Relaxed surfaces of TiGa5Ru4 (Cmmm)

Miller indices refer to the conventional cell with roughly a = 15.1 Å, b = 4.4 Å, c = 4.4 Å. A slab's termination, or an adsorbate's site, needn't be the most stable one. Unless it was free, the lattice is the bulk crystal's, which may come from another functional.

A (100) slab (10 Ga, 8 Ru and 2 Ti atoms), relaxed in r2SCAN:
20
Lattice="4.4016 0 0 0 4.4007 0 0 0 27.545" pbc="T T F"
Ga 2.201 0 7.442
Ga 0 2.2 7.425
Ru 0 0 8.633
Ru 2.201 2.2 8.625
Ti 2.201 0 10.223
Ga 0 2.2 10.205
Ru 0 0 11.725
Ru 2.201 2.2 11.719
Ga 2.201 0 13.023
Ga 0 2.2 13.019
Ga 0 0 14.522
Ga 2.201 2.2 14.526
Ru 2.201 0 15.82
Ru 0 2.2 15.826
Ti 0 0 17.322
Ga 2.201 2.2 17.34
Ru 2.201 0 18.912
Ru 0 2.2 18.92
Ga 0 0 20.103
Ga 2.201 2.2 20.121
